Relaxed crystal structures

NaMn2ScO4 (R-3m), relaxed in r2SCAN+U:
{"group": "R-3m", "cell": {"a": 3.214, "c": 33.234}, "sites": [["Sc", "3a", 0, 0, 0], ["Na", "3b", 0, 0, 0.5], ["Mn", "6c", 0, 0, 0.2405], ["O", "6c", 0, 0, 0.302], ["O", "6c", 0, 0, 0.1191]]}

NaMnNbO3 (P3m1), relaxed in r2SCAN+U:
{"group": "P3m1", "cell": {"a": 3.01, "c": 8.752}, "sites": [["Nb", "1a", 0, 0, 0], ["O", "1b", "1/3", "2/3", 0.1448], ["Mn", "1b", "1/3", "2/3", 0.3771], ["O", "1a", 0, 0, 0.4926], ["Na", "1c", "2/3", "1/3", 0.672], ["O", "1b", "1/3", "2/3", 0.8531]]}

Li2MnNb2O5 (R3m), relaxed in r2SCAN+U:
{"group": "R3m", "cell": {"a": 2.937, "c": 40.395}, "sites": [["Nb", "3a", 0, 0, 0], ["O", "3a", 0, 0, 0.6986], ["Mn", "3a", 0, 0, 0.7487], ["O", "3a", 0, 0, 0.4416], ["Li", "3a", 0, 0, 0.1398], ["O", "3a", 0, 0, 0.8389], ["Nb", "3a", 0, 0, 0.538], ["O", "3a", 0, 0, 0.904], ["Li", "3a", 0, 0, 0.2685], ["O", "3a", 0, 0, 0.6343]]}

Li2MnNb2O5 (R3m), relaxed in HSE06:
{"group": "R3m", "cell": {"a": 2.925, "c": 40.313}, "sites": [["Nb", "3a", 0, 0, 0], ["O", "3a", 0, 0, 0.6983], ["Mn", "3a", 0, 0, 0.7485], ["O", "3a", 0, 0, 0.4412], ["Li", "3a", 0, 0, 0.1396], ["O", "3a", 0, 0, 0.8391], ["Nb", "3a", 0, 0, 0.5379], ["O", "3a", 0, 0, 0.9036], ["Li", "3a", 0, 0, 0.2684], ["O", "3a", 0, 0, 0.6346]]}

Li3MnNb3O7 (P3m1), relaxed in r2SCAN+U:
{"group": "P3m1", "cell": {"a": 2.927, "c": 18.688}, "sites": [["Nb", "1a", 0, 0, 0], ["O", "1b", "1/3", "2/3", 0.0691], ["Mn", "1b", "1/3", "2/3", 0.1777], ["O", "1a", 0, 0, 0.2345], ["Li", "1c", "2/3", "1/3", 0.303], ["O", "1b", "1/3", "2/3", 0.3727], ["Nb", "1a", 0, 0, 0.443], ["O", "1b", "1/3", "2/3", 0.5137], ["Li", "1c", "2/3", "1/3", 0.5815], ["O", "1a", 0, 0, 0.6512], ["Nb", "1b", "1/3", "2/3", 0.7215], ["O", "1a", 0, 0, 0.7922], ["Li", "1c", "2/3", "1/3", 0.86], ["O", "1b", "1/3", "2/3", 0.9297]]}

NaLi2MnAl3O7 (R3m), relaxed in r2SCAN+U:
{"group": "R3m", "cell": {"a": 2.857, "c": 53.246}, "sites": [["Al", "3a", 0, 0, 0], ["O", "3a", 0, 0, 0.685], ["Mn", "3a", 0, 0, 0.7232], ["O", "3a", 0, 0, 0.4105], ["Na", "3a", 0, 0, 0.107], ["O", "3a", 0, 0, 0.8048], ["Al", "3a", 0, 0, 0.4901], ["O", "3a", 0, 0, 0.1758], ["Li", "3a", 0, 0, 0.8673], ["O", "3a", 0, 0, 0.5597], ["Al", "3a", 0, 0, 0.245], ["O", "3a", 0, 0, 0.9307], ["Li", "3a", 0, 0, 0.6222], ["O", "3a", 0, 0, 0.3146]]}

Li3MnAl2NbO7 (P3m1), relaxed in r2SCAN+U:
{"group": "P3m1", "cell": {"a": 2.872, "c": 17.672}, "sites": [["Al", "1a", 0, 0, 0], ["O", "1b", "1/3", "2/3", 0.0552], ["Mn", "1b", "1/3", "2/3", 0.1703], ["O", "1a", 0, 0, 0.2325], ["Li", "1c", "2/3", "1/3", 0.3041], ["O", "1b", "1/3", "2/3", 0.382], ["Al", "1a", 0, 0, 0.438], ["O", "1c", "2/3", "1/3", 0.4954], ["Li", "1b", "1/3", "2/3", 0.57], ["O", "1a", 0, 0, 0.6442], ["Nb", "1c", "2/3", "1/3", 0.7192], ["O", "1a", 0, 0, 0.795], ["Li", "1b", "1/3", "2/3", 0.8659], ["O", "1c", "2/3", "1/3", 0.9438]]}

Li3MnAl3O7 (R-3m), relaxed in r2SCAN+U:
{"group": "R-3m", "cell": {"a": 2.836, "c": 103.132}, "sites": [["Al", "3a", 0, 0, 0], ["O", "6c", 0, 0, 0.3428], ["Mn", "6c", 0, 0, 0.3626], ["O", "6c", 0, 0, 0.04], ["Li", "6c", 0, 0, 0.7192], ["O", "6c", 0, 0, 0.3989], ["Al", "6c", 0, 0, 0.0754], ["O", "6c", 0, 0, 0.7518], ["Li", "6c", 0, 0, 0.4315], ["O", "6c", 0, 0, 0.1112], ["Al", "6c", 0, 0, 0.7877], ["O", "6c", 0, 0, 0.4641], ["Li", "6c", 0, 0, 0.1438], ["O", "6c", 0, 0, 0.8236], ["Al", "3b", 0, 0, 0.5]]}

Li3MnAl2NbO7 (Pc), relaxed in r2SCAN:
{"group": "Pc", "cell": {"a": 17.657, "b": 2.861, "c": 4.965, "beta": 90.12}, "sites": [["Li", "2a", 0, 0.2461, 0], ["Li", "2a", 0.2663, 0.25, 0.3368], ["Li", "2a", 0.5628, 0.25, 0.3392], ["Mn", "2a", 0.866, 0.285, 0.3294], ["Al", "2a", 0.1339, 0.2501, 0.6686], ["Al", "2a", 0.6969, 0.2501, 0.6729], ["Nb", "2a", 0.4155, 0.25, 0.0048], ["O", "2a", 0.0777, 0.2503, 0.3347], ["O", "2a", 0.1913, 0.2499, 0.0025], ["O", "2a", 0.3402, 0.25, 0.6709], ["O", "2a", 0.4914, 0.25, 0.6721], ["O", "2a", 0.6404, 0.2501, 0.006], ["O", "2a", 0.752, 0.2489, 0.34], ["O", "2a", 0.928, 0.2346, 0.6668]]}

Li3MnAl2NbO7 (Pca21), relaxed in r2SCAN+U:
{"group": "Pca2_1", "cell": {"a": 4.979, "b": 2.87, "c": 35.343}, "sites": [["Li", "4a", 0.088, 0.2471, 0], ["Li", "4a", 0.2464, 0.75, 0.3671], ["Li", "4a", 0.2465, 0.75, 0.2191], ["Mn", "4a", 0.2434, 0.7238, 0.5669], ["Al", "4a", 0.0793, 0.2502, 0.152], ["Al", "4a", 0.0793, 0.2501, 0.4331], ["Nb", "4a", 0.0868, 0.25, 0.7924], ["O", "4a", 0.0793, 0.2371, 0.5358], ["O", "4a", 0.0799, 0.25, 0.2546], ["O", "4a", 0.0799, 0.25, 0.33], ["O", "4a", 0.0873, 0.2501, 0.6801], ["O", "4a", 0.0873, 0.2499, 0.9044], ["O", "4a", 0.2459, 0.7498, 0.4611], ["O", "4a", 0.2457, 0.7511, 0.1245]]}

Li3MnAl2NbO7 (R3m), relaxed in r2SCAN+U:
{"group": "R3m", "cell": {"a": 2.872, "c": 53.016}, "sites": [["Al", "3a", 0, 0, 0], ["O", "3a", 0, 0, 0.3517], ["Mn", "3a", 0, 0, 0.3901], ["O", "3a", 0, 0, 0.0775], ["Li", "3a", 0, 0, 0.7681], ["O", "3a", 0, 0, 0.4595], ["Nb", "3a", 0, 0, 0.1512], ["O", "3a", 0, 0, 0.5098], ["Li", "3a", 0, 0, 0.8668], ["O", "3a", 0, 0, 0.2261], ["Al", "3a", 0, 0, 0.5781], ["O", "3a", 0, 0, 0.9305], ["Li", "3a", 0, 0, 0.2887], ["O", "3a", 0, 0, 0.6479]]}
